Relaxed point defects in Cd3Al2Si3O12 (Ia-3d)

Each is one defect in a periodic cell, named by the atoms that it adds and removes. Nearby atoms may have rearranged, and its site needn't be the most stable one. Unless it was free, the lattice is the bulk crystal's, which may come from another functional.

Si in place of one O atom (Al8Cd12O47Si13, charge +3, atomic moments summing to 0.7 μB), loosely relaxed in r2SCAN:
80
Lattice="5.9119 5.9119 -5.9119 5.9119 5.9119 5.9119 5.9119 -5.9119 -5.9119" pbc="T T T"
O 11.329 0.535 -10.114
Si 10.295 -0.02 -8.98
Al 8.902 2.905 -8.876
O 9.303 1.132 -8.37
O 13.026 2.321 -8.38
Si 11.837 2.89 -7.4
O 8.35 3.403 -7.105
O 7.693 -0.458 -6.485
O 6.437 -4.169 -6.385
O 11.219 1.684 -6.426
O 10.081 5.412 -6.391
O 12.377 4.046 -6.333
Al 11.548 -0.141 -6.205
Si 8.821 -1.481 -5.888
Al 5.955 -0.044 -5.928
Cd 8.774 1.491 -5.892
Si 8.846 4.439 -5.93
Cd 14.756 4.452 -5.937
O 6.422 1.765 -5.461
O 7.663 5.474 -5.466
O 13.598 6.349 -5.366
O 9.989 -0.426 -5.347
O 8.299 -2.512 -4.731
O 9.274 3.43 -4.703
Cd 5.919 -2.979 -4.453
Si 12.983 1.342 -4.476
Si 5.906 2.954 -4.446
Cd 11.437 3.3 -4.431
O 6.393 -0.55 -4.145
O 11.348 5.468 -4.105
O 8.419 1.158 -3.468
O 15.183 4.699 -3.549
O 9.301 7.109 -3.471
O 4.739 2.411 -3.414
O 7.064 3.487 -3.403
Cd 7.373 5.867 -3.164
Al 8.848 -2.951 -2.968
Si 7.404 -0.03 -2.954
Cd 13.283 5.935 -2.963
Cd 4.537 -0.07 -2.927
Cd 10.332 -0.011 -2.949
Al 8.8 2.938 -2.912
Si 10.32 5.957 -2.909
Al 3.049 2.996 -2.829
O 13.018 3.331 -2.572
O 4.773 -2.473 -2.515
O 10.602 2.421 -2.494
O 8.407 -1.212 -2.412
O 9.269 4.789 -2.369
O 2.688 1.131 -2.225
O 5.454 5.295 -1.953
O 6.388 0.49 -1.766
O 11.369 6.475 -1.763
Cd 5.945 2.871 -1.496
Si 11.829 2.908 -1.492
Cd 11.865 8.851 -1.493
O 8.284 2.51 -1.15
O 3.532 3.455 -1.13
O 9.402 8.416 -1.15
O 10.013 0.443 -0.58
O 11.336 4.112 -0.495
O 7.561 6.512 -0.089
Al 5.928 0.031 -0.002
Al 11.779 0.006 -0.032
Si 8.853 1.462 -0.003
Cd 8.888 4.367 0.019
Si 9.049 7.361 -0.021
Cd 3.017 1.482 0.078
O 5.41 1.838 0.431
O 11.276 10.028 0.423
O 6.388 4.273 0.492
O 10.074 6.249 0.482
O 9.41 2.482 1.162
O 8.43 8.257 1.285
Si 5.904 3.013 1.481
O 7.096 2.482 2.475
O 4.719 3.507 2.512
O 8.52 4.715 2.468
Si 7.599 5.847 3.174
O 6.332 5.383 4.063

Si in place of one O atom (Al8Cd12O47Si13, charge +1, atomic moments summing to 0.5 μB), loosely relaxed in r2SCAN:
80
Lattice="5.9119 5.9119 -5.9119 5.9119 5.9119 5.9119 5.9119 -5.9119 -5.9119" pbc="T T T"
O 11.338 0.518 -10.097
Si 10.303 -0.033 -8.954
Al 8.897 2.911 -8.885
O 9.267 1.118 -8.417
O 13.036 2.366 -8.425
Si 11.822 2.912 -7.451
O 8.365 3.382 -7.089
O 11.14 1.694 -6.625
O 7.67 -0.449 -6.485
O 6.426 -4.16 -6.36
O 12.377 4.077 -6.412
O 10.09 5.383 -6.384
Al 11.553 -0.077 -6.12
Si 8.796 -1.499 -5.925
Al 5.942 -0.023 -5.917
Cd 8.816 1.486 -5.894
Si 8.851 4.428 -5.916
Cd 14.752 4.423 -5.92
O 6.44 1.779 -5.468
O 9.942 -0.455 -5.389
O 7.676 5.468 -5.435
O 13.597 6.334 -5.367
O 8.296 -2.524 -4.75
O 9.286 3.434 -4.683
Cd 5.918 -2.979 -4.46
Si 12.765 1.241 -4.459
Si 5.917 2.956 -4.442
Cd 11.477 3.237 -4.441
O 6.426 -0.523 -4.14
O 11.34 5.431 -4.1
O 8.444 1.182 -3.465
O 15.208 4.678 -3.544
O 9.304 7.107 -3.468
O 4.755 2.407 -3.417
O 7.071 3.493 -3.399
O 13.005 8.383 -3.437
Cd 10.433 0.044 -3.06
Cd 7.359 5.89 -3.103
Al 8.862 -2.937 -2.968
Si 7.441 -0.012 -2.953
Cd 13.281 5.867 -2.951
Cd 4.546 -0.06 -2.945
Al 8.818 2.949 -2.892
Si 10.319 5.949 -2.908
Al 3.013 2.946 -2.847
O 4.771 -2.433 -2.582
O 8.464 -1.185 -2.437
O 10.575 2.462 -2.394
O 13.048 3.432 -2.433
O 9.258 4.798 -2.359
O 2.756 1.126 -2.161
O 5.447 5.3 -1.905
O 6.409 0.504 -1.773
O 11.366 6.473 -1.767
Cd 5.918 2.896 -1.492
Si 11.825 2.943 -1.454
Cd 11.866 8.876 -1.5
O 8.263 2.505 -1.142
O 3.54 3.444 -1.148
O 9.4 8.412 -1.138
O 10.01 0.425 -0.566
O 11.316 4.135 -0.438
O 7.582 6.494 -0.171
Al 5.933 0 -0.016
Al 11.788 0.003 -0.038
Si 8.853 1.453 -0.01
Si 9.001 7.374 0.023
Cd 3.025 1.471 0.079
Cd 8.839 4.394 0.052
O 5.401 1.789 0.44
O 6.382 4.194 0.437
O 11.293 10.028 0.425
O 10.077 6.277 0.496
O 9.4 2.482 1.15
O 8.405 8.243 1.304
Si 5.906 2.982 1.466
O 4.726 3.487 2.496
O 8.532 4.705 2.492
Si 7.615 5.907 3.132
O 6.38 5.389 4.093

Si in place of one O atom (Al8Cd12O47Si13, charge -1, atomic moments summing to 0.6 μB), loosely relaxed in r2SCAN:
80
Lattice="5.9119 5.9119 -5.9119 5.9119 5.9119 5.9119 5.9119 -5.9119 -5.9119" pbc="T T T"
O 11.362 0.547 -10.07
Si 10.323 -0.02 -8.934
Al 8.89 2.937 -8.867
O 13.022 2.431 -8.486
O 9.29 1.145 -8.421
Si 11.822 2.944 -7.479
O 8.415 3.347 -7.046
O 11.193 1.706 -6.678
O 7.652 -0.43 -6.479
O 12.361 4.118 -6.45
O 6.446 -4.162 -6.364
O 10.075 5.405 -6.388
Al 11.693 -0.038 -6.127
Si 8.802 -1.506 -6.001
Al 5.915 0.003 -5.915
Si 8.875 4.415 -5.876
Cd 14.782 4.4 -5.894
Al 5.924 5.894 -5.892
Cd 8.921 1.461 -5.838
O 9.981 -0.495 -5.582
O 6.435 1.789 -5.47
O 13.601 6.334 -5.39
O 7.725 5.456 -5.313
O 8.318 -2.5 -4.78
O 9.372 3.416 -4.677
Cd 5.913 -2.972 -4.467
Si 5.929 2.951 -4.42
Cd 11.698 3.288 -4.446
O 6.393 -0.512 -4.143
Si 12.094 1.026 -4.062
O 11.373 5.457 -4.123
O 8.388 1.197 -3.473
O 15.213 4.709 -3.516
O 9.315 7.101 -3.507
O 4.784 2.402 -3.385
O 7.101 3.488 -3.401
O 13.003 8.368 -3.419
Al 8.861 -2.957 -2.984
Cd 10.318 -0.128 -2.953
Cd 4.495 -0.027 -2.999
Si 7.4 0.008 -2.963
Cd 7.387 5.917 -2.988
Al 2.978 2.915 -2.936
Al 8.857 2.954 -2.907
Si 10.327 5.948 -2.935
Cd 13.301 5.897 -2.927
O 4.759 -2.397 -2.597
O 8.414 -1.183 -2.443
O 13.046 3.5 -2.396
O 9.299 4.786 -2.405
O 10.546 2.537 -2.308
O 2.732 1.128 -2.221
O 5.466 5.283 -1.912
O 6.372 0.518 -1.786
O 11.366 6.465 -1.78
Cd 5.907 2.927 -1.488
Cd 11.845 8.87 -1.473
Si 11.826 2.965 -1.438
O 3.5 3.383 -1.204
O 9.39 8.406 -1.201
O 8.259 2.494 -1.15
O 10.029 0.414 -0.524
O 7.674 6.377 -0.547
O 11.323 4.146 -0.394
Al 5.925 0.019 -0.038
Cd 3.003 1.467 0.042
Si 8.858 1.46 -0.014
Cd 8.83 4.428 0.03
Si 8.884 7.374 -0.016
O 5.403 1.788 0.434
O 6.424 4.152 0.427
O 10.044 6.321 0.493
O 11.292 10.039 0.491
O 9.385 2.498 1.147
O 8.505 8.391 1.194
Si 5.918 2.974 1.462
O 4.725 3.435 2.489
O 8.487 4.715 2.499
Si 7.542 5.895 3.178
O 6.531 5.237 4.305

Si in place of one Cd atom (Al8Cd11O48Si13, charge +2), loosely relaxed in r2SCAN:
80
Lattice="5.9119 5.9119 -5.9119 5.9119 5.9119 5.9119 5.9119 -5.9119 -5.9119" pbc="T T T"
O 11.723 0.311 -10.001
O 9.431 -1.17 -9.379
Si 10.477 -0.041 -8.862
Al 8.888 2.95 -8.853
O 9.496 1.146 -8.364
O 12.971 2.5 -8.444
Si 11.816 2.96 -7.394
O 8.33 3.389 -7.055
O 7.677 -0.424 -6.513
O 11.336 1.745 -6.39
O 6.434 -4.125 -6.349
O 12.294 4.136 -6.33
Si 8.874 -1.45 -5.985
Cd 14.715 4.436 -5.964
Cd 8.895 1.459 -5.941
Si 8.896 4.37 -5.876
Al 11.775 5.896 -5.886
O 10.103 -0.437 -5.566
O 6.425 1.77 -5.516
O 13.582 6.36 -5.367
O 7.697 5.351 -5.141
O 8.341 -2.417 -4.779
O 14.273 2.548 -4.733
O 9.4 3.342 -4.706
Si 5.795 2.9 -4.534
Cd 5.956 -2.87 -4.423
Cd 11.85 2.921 -4.435
O 6.363 -0.513 -4.148
O 12.24 0.517 -4.087
O 11.227 5.365 -4.115
O 9.195 7.175 -3.599
O 8.38 1.186 -3.485
O 6.992 3.556 -3.512
O 4.746 2.396 -3.403
Si 7.18 5.254 -3.427
O 13.006 8.294 -3.384
Al 8.815 -2.944 -2.975
Cd 10.339 -0.054 -3.009
Cd 4.421 -0.025 -2.959
Si 7.364 -0.003 -2.955
Al 8.877 2.871 -2.951
Cd 13.267 5.895 -2.97
Si 10.157 6.001 -3.037
O 8.769 4.941 -2.693
O 4.714 -2.392 -2.483
O 10.622 2.525 -2.49
O 13.006 3.498 -2.499
O 8.426 -1.145 -2.426
O 2.505 1.18 -2.425
O 5.904 5.335 -1.997
O 6.34 0.516 -1.769
O 11.171 6.373 -1.808
Si 11.825 2.984 -1.468
Cd 11.778 8.835 -1.518
Cd 5.889 2.854 -1.444
O 8.329 2.531 -1.174
O 3.521 3.416 -1.217
O 9.378 8.414 -1.191
O 4.043 -0.428 -0.502
O 10.037 0.467 -0.484
O 11.251 4.141 -0.449
O 7.737 6.348 -0.429
Al 11.78 0.007 -0.088
Cd 2.936 1.522 -0.005
Si 8.846 1.486 0.02
Al 6.017 5.916 0.005
Al 11.785 5.909 -0.026
Si 8.882 7.403 0.012
Cd 8.844 4.449 0.082
O 6.45 4.103 0.446
O 11.245 10.029 0.39
O 5.374 1.759 0.481
O 10.061 6.393 0.576
O 9.419 2.486 1.193
Si 5.919 2.943 1.488
O 8.394 4.719 2.44
O 4.738 3.501 2.494
Al 8.873 8.864 2.947
Si 7.399 5.911 2.972
O 6.408 5.377 4.173

Si in place of one Cd atom (Al8Cd11O48Si13, charge +1, atomic moments summing to 0.7 μB), loosely relaxed in r2SCAN:
80
Lattice="5.9119 5.9119 -5.9119 5.9119 5.9119 5.9119 5.9119 -5.9119 -5.9119" pbc="T T T"
O 11.597 0.281 -9.992
Al 14.733 2.931 -8.88
Si 10.396 -0.062 -8.833
O 9.4 1.156 -8.385
O 12.97 2.505 -8.444
Si 11.813 2.96 -7.398
O 8.321 3.399 -7.079
O 7.677 -0.437 -6.478
O 11.301 1.77 -6.379
O 12.314 4.138 -6.35
O 6.432 -4.14 -6.331
Cd 14.72 4.43 -5.957
Si 8.858 -1.464 -5.935
Cd 8.886 1.456 -5.949
Si 8.905 4.374 -5.907
Al 11.803 5.909 -5.905
O 6.442 1.791 -5.476
O 10.044 -0.442 -5.422
O 13.59 6.372 -5.391
O 7.705 5.38 -5.218
O 8.326 -2.475 -4.759
O 14.271 2.525 -4.733
O 9.405 3.339 -4.744
Si 5.836 2.956 -4.51
Cd 5.937 -2.902 -4.42
Cd 11.859 2.925 -4.441
O 6.362 -0.515 -4.146
O 12.245 0.524 -4.105
O 11.331 5.371 -4.133
O 9.27 7.111 -3.567
O 8.361 1.223 -3.479
O 7.017 3.663 -3.493
O 15.25 4.734 -3.492
Si 7.293 5.412 -3.467
O 4.764 2.439 -3.4
O 13.001 8.312 -3.402
Cd 4.424 -0.015 -2.974
Si 7.37 0.012 -2.958
Cd 10.335 -0.043 -3.011
Al 14.778 2.956 -2.959
Si 10.261 5.941 -3.012
Cd 13.285 5.902 -2.97
Al 8.922 2.911 -2.947
O 9.097 4.782 -2.624
O 4.708 -2.404 -2.492
O 10.651 2.439 -2.493
O 12.998 3.474 -2.495
O 8.428 -1.141 -2.44
O 2.513 1.174 -2.429
O 6.334 0.528 -1.783
O 5.543 5.314 -1.793
O 11.282 6.401 -1.805
Cd 5.892 2.935 -1.455
Si 11.827 2.955 -1.465
Cd 11.781 8.82 -1.515
O 8.328 2.532 -1.184
O 3.484 3.415 -1.19
O 9.37 8.408 -1.191
O 4.075 -0.436 -0.511
O 10.029 0.463 -0.506
O 11.263 4.129 -0.46
O 7.701 6.35 -0.451
Al 11.762 -0.001 -0.077
Cd 2.962 1.505 0.001
Si 8.85 1.492 0.001
Cd 8.833 4.457 0.014
Al 5.951 5.909 -0.025
Al 11.8 5.911 -0.017
Si 8.861 7.388 0
O 11.248 10.029 0.364
O 5.377 1.772 0.455
O 6.439 4.115 0.464
O 10.055 6.383 0.544
O 9.419 2.499 1.17
Si 5.907 2.945 1.483
O 8.403 4.728 2.424
O 4.727 3.478 2.503
Al 8.874 2.952 2.948
Si 7.394 5.913 2.954
O 6.397 5.388 4.157

Si in place of one Al atom (Al15Cd24O96Si25, charge +1), relaxed in r2SCAN:
160
Lattice="0 0 -11.8237 0 11.8237 0 11.8237 0 0" pbc="T T T"
Cd 3.006 1.501 -11.799
Si 8.909 1.463 -11.808
Si 2.953 4.447 -11.82
Cd 2.961 7.404 -11.822
O 5.402 1.777 -11.372
O 6.446 4.128 -11.376
O 0.507 7.73 -11.39
O 11.351 10.12 -11.422
O 1.704 11.422 -11.351
O 7.729 0.434 -11.316
O 4.129 5.467 -11.288
O 10.044 6.348 -11.302
O 8.336 8.408 -10.66
O 3.443 9.36 -10.655
O 9.438 2.493 -10.648
O 2.42 3.41 -10.649
Si 0.015 8.91 -10.361
Cd 0.024 3.007 -10.323
Si 5.925 2.955 -10.343
Cd 5.904 8.868 -10.348
O 11.422 0.473 -10.119
O 0.452 5.402 -10.047
O 6.366 6.438 -10.044
O 5.475 11.302 -10.044
O 3.41 1.175 -9.404
O 8.424 4.734 -9.399
O 2.497 7.107 -9.4
O 10.654 8.381 -9.36
O 9.33 10.648 -9.438
O 7.107 2.424 -9.326
O 4.745 3.477 -9.319
O 1.176 9.438 -9.331
Si 4.447 0.004 -8.87
Cd 7.404 0.002 -8.863
Al 2.962 2.963 -8.861
Al 8.883 2.958 -8.868
Si 1.48 5.926 -8.869
Cd 4.436 5.92 -8.864
Si 7.395 5.91 -8.872
Cd 10.348 5.919 -8.867
Al 2.955 8.884 -8.866
Al 8.866 8.869 -8.883
Si 10.361 11.809 -8.909
Cd 1.501 0.025 -8.816
O 9.359 1.169 -8.381
O 1.174 2.421 -8.414
O 10.66 3.488 -8.408
O 4.735 8.35 -8.427
O 7.09 9.399 -8.425
O 2.504 4.746 -8.347
O 8.427 7.088 -8.35
O 3.415 10.66 -8.336
O 5.466 0.536 -7.694
O 6.37 5.383 -7.695
O 0.447 6.447 -7.696
O 11.389 11.316 -7.729
Si 0.004 2.954 -7.377
Cd 5.92 2.96 -7.388
Si 5.913 8.872 -7.395
Cd 11.821 8.863 -7.404
O 3.476 2.505 -7.078
O 8.35 3.397 -7.088
O 2.424 8.425 -7.09
O 9.4 9.326 -7.107
O 1.777 0.452 -6.421
O 0.535 4.13 -6.357
O 10.044 5.458 -6.438
O 4.129 6.37 -6.441
O 6.441 7.695 -6.37
O 5.386 10.044 -6.366
O 7.696 11.376 -6.447
O 11.302 1.78 -6.348
Al 0 0 -5.912
Al 5.911 0 -5.912
Si 2.955 1.481 -5.898
Cd 8.867 1.476 -5.919
Cd 2.959 4.436 -5.904
Si 8.872 4.428 -5.91
Al 0 5.912 -5.912
Al 5.912 5.912 -5.912
Si 2.951 7.396 -5.914
Cd 8.864 7.388 -5.92
Cd 2.956 10.348 -5.905
Si 8.869 10.343 -5.925
O 6.437 1.78 -5.458
O 5.382 4.129 -5.454
O 11.288 7.694 -5.467
O 0.521 10.044 -5.475
O 4.127 0.448 -5.376
O 7.694 5.454 -5.383
O 1.779 6.366 -5.386
O 10.046 11.372 -5.402
O 2.424 2.498 -4.716
O 9.399 3.399 -4.733
O 3.473 8.427 -4.736
O 8.347 9.319 -4.745
Cd 0.002 2.961 -4.419
Si 5.91 2.952 -4.428
Cd 5.903 8.865 -4.436
Si 11.819 8.87 -4.447
O 0.434 0.508 -4.094
O 11.376 5.377 -4.128
O 5.453 6.441 -4.129
O 6.357 11.288 -4.129
O 8.408 1.164 -3.488
O 3.396 4.736 -3.474
O 9.319 7.078 -3.477
O 4.733 2.425 -3.398
O 7.087 3.474 -3.397
O 1.163 8.336 -3.415
O 10.649 9.404 -3.41
O 2.464 10.655 -3.443
Al 8.868 2.94 -2.957
Cd 1.475 5.905 -2.956
Si 4.428 5.914 -2.952
Cd 7.387 5.904 -2.959
Si 10.343 5.898 -2.955
Al 2.94 8.866 -2.955
Al 8.861 8.861 -2.963
Cd 4.419 11.822 -2.961
Si 7.376 11.82 -2.954
Cd 10.322 11.8 -3.007
Si 1.462 0.016 -2.914
Al 2.957 2.956 -2.94
O 10.647 2.385 -2.493
O 1.169 3.443 -2.464
O 7.078 8.347 -2.504
O 4.716 9.401 -2.498
O 2.493 1.176 -2.385
O 9.326 4.717 -2.423
O 3.399 7.091 -2.425
O 8.413 10.649 -2.42
O 6.348 0.522 -1.78
O 5.457 5.386 -1.779
O 11.371 6.422 -1.777
O 0.401 11.351 -1.705
Si 11.808 2.914 -1.463
Cd 5.919 2.957 -1.475
Cd 11.799 8.817 -1.501
Si 5.898 8.869 -1.481
O 8.38 2.464 -1.169
O 3.487 3.416 -1.164
O 9.403 8.414 -1.174
O 2.385 9.33 -1.176
O 10.119 0.401 -0.472
O 1.779 5.476 -0.522
O 7.694 6.357 -0.536
O 6.421 10.047 -0.452
O 4.094 11.39 -0.507
O 0.473 1.705 -0.402
O 11.316 4.094 -0.434
O 5.377 7.696 -0.448
Si 0 0 0
Al 5.911 0 0
Cd 8.863 4.42 -0.002
Al 0 5.912 0
Al 5.912 5.912 0
Si 8.87 7.377 -0.004
Cd 8.816 10.323 -0.024
Si 2.914 10.361 -0.015

Al in place of one Si atom (Al17Cd24O96Si23, charge -1), relaxed in r2SCAN:
160
Lattice="0 0 -11.8237 0 11.8237 0 11.8237 0 0" pbc="T T T"
Cd 2.975 1.48 -11.763
Cd 8.858 4.44 -11.818
Al 5.906 5.924 -11.82
Cd 2.951 7.404 -11.82
Al 5.934 11.808 -11.812
O 5.399 1.78 -11.369
O 6.43 4.143 -11.376
O 0.51 7.695 -11.387
O 11.276 10.039 -11.381
O 7.723 0.459 -11.319
O 4.123 5.478 -11.305
O 10.035 6.365 -11.306
O 1.768 11.354 -11.323
O 9.415 2.513 -10.652
O 2.39 3.462 -10.65
O 8.332 8.419 -10.651
O 3.468 9.323 -10.648
Si 11.801 8.861 -10.355
Si 5.91 2.965 -10.346
Cd 11.821 2.956 -10.339
Cd 5.892 8.929 -10.347
O 5.563 11.233 -10.098
O 11.374 0.518 -10.045
O 0.441 5.398 -10.045
O 6.356 6.447 -10.041
O 3.304 1.23 -9.459
O 8.411 4.743 -9.4
O 2.496 7.086 -9.402
O 9.317 10.646 -9.386
O 7.098 2.455 -9.337
O 4.729 3.492 -9.327
O 10.629 8.325 -9.33
O 1.144 9.373 -9.327
Cd 1.498 0 -8.868
Al 4.433 0 -8.868
Cd 7.369 0 -8.868
Si 10.345 0 -8.868
Al 2.933 2.945 -8.884
Al 8.861 2.959 -8.87
Si 1.473 5.912 -8.868
Cd 4.426 5.912 -8.868
Si 7.379 5.912 -8.868
Cd 10.338 5.912 -8.868
Al 2.933 8.879 -8.852
Al 8.861 8.865 -8.866
O 1.144 2.451 -8.408
O 10.629 3.499 -8.406
O 4.729 8.332 -8.408
O 7.098 9.369 -8.399
O 9.317 1.177 -8.35
O 2.496 4.738 -8.333
O 8.411 7.081 -8.335
O 3.303 10.594 -8.277
O 6.356 5.377 -7.695
O 0.441 6.426 -7.69
O 11.374 11.305 -7.69
O 5.563 0.591 -7.638
Cd 5.892 2.895 -7.388
Si 11.801 2.963 -7.381
Si 5.91 8.859 -7.39
Cd 11.821 8.868 -7.396
O 3.468 2.501 -7.088
O 8.332 3.404 -7.084
O 2.39 8.362 -7.085
O 9.415 9.311 -7.083
O 1.769 0.469 -6.413
O 11.276 1.785 -6.355
O 10.035 5.459 -6.429
O 4.123 6.346 -6.43
O 6.43 7.681 -6.359
O 5.399 10.043 -6.367
O 7.723 11.364 -6.417
O 0.51 4.129 -6.349
Cd 2.975 10.344 -5.973
Al 0.007 0.002 -5.909
Al 5.934 0.016 -5.923
Si 2.958 1.478 -5.903
Cd 8.87 1.471 -5.912
Cd 2.951 4.42 -5.916
Si 8.859 4.429 -5.91
Al 5.906 5.899 -5.915
Al 11.82 5.908 -5.907
Si 2.946 7.374 -5.907
Cd 8.858 7.384 -5.918
Si 8.889 10.337 -5.905
O 5.389 4.117 -5.463
O 11.303 7.689 -5.461
O 0.535 10.041 -5.463
O 4.138 0.46 -5.376
O 6.477 1.783 -5.406
O 7.686 5.455 -5.382
O 1.779 6.342 -5.367
O 10.062 11.362 -5.369
O 3.478 8.419 -4.751
O 2.437 2.509 -4.725
O 9.388 3.407 -4.733
O 8.357 9.305 -4.738
Cd 0.009 2.95 -4.428
Si 5.922 2.961 -4.418
Si 0.008 8.866 -4.439
Cd 5.916 8.872 -4.448
O 0.456 0.533 -4.125
O 11.369 5.38 -4.128
O 5.457 6.431 -4.134
O 6.371 11.29 -4.13
O 8.427 1.177 -3.47
O 3.41 4.733 -3.476
O 9.322 7.084 -3.488
O 2.511 10.651 -3.49
O 4.744 2.438 -3.39
O 7.089 3.501 -3.387
O 1.181 8.338 -3.413
O 10.656 9.386 -3.409
Si 1.488 0 -2.956
Cd 4.44 0 -2.956
Si 7.395 0 -2.956
Cd 10.353 0 -2.956
Al 8.871 2.96 -2.952
Cd 1.48 5.912 -2.956
Si 4.434 5.912 -2.956
Cd 7.388 5.912 -2.956
Si 10.345 5.912 -2.956
Al 2.962 8.871 -2.968
Al 8.871 8.863 -2.96
Al 2.962 2.953 -2.943
O 10.656 2.438 -2.503
O 1.182 3.486 -2.499
O 7.089 8.323 -2.525
O 4.744 9.386 -2.522
O 2.511 1.173 -2.421
O 9.321 4.74 -2.424
O 3.41 7.09 -2.436
O 8.427 10.646 -2.441
O 6.371 0.534 -1.782
O 5.457 5.392 -1.777
O 11.369 6.444 -1.784
O 0.456 11.292 -1.787
Si 0.008 2.958 -1.473
Cd 5.916 2.952 -1.464
Cd 0.009 8.874 -1.484
Si 5.922 8.863 -1.494
O 8.357 2.519 -1.173
O 3.478 3.405 -1.161
O 9.388 8.417 -1.179
O 2.437 9.315 -1.187
O 10.062 0.462 -0.543
O 11.303 4.135 -0.451
O 1.778 5.481 -0.545
O 7.686 6.369 -0.53
O 6.477 10.041 -0.506
O 4.138 11.364 -0.536
O 0.535 1.783 -0.448
O 5.389 7.706 -0.449
Si 8.89 1.487 -0.007
Si 2.945 4.45 -0.005
Al 11.82 5.916 -0.004
Si 8.859 7.395 -0.002
Si 2.957 10.346 -0.009
Cd 8.87 10.352 0.001
Al 0.007 11.822 -0.003
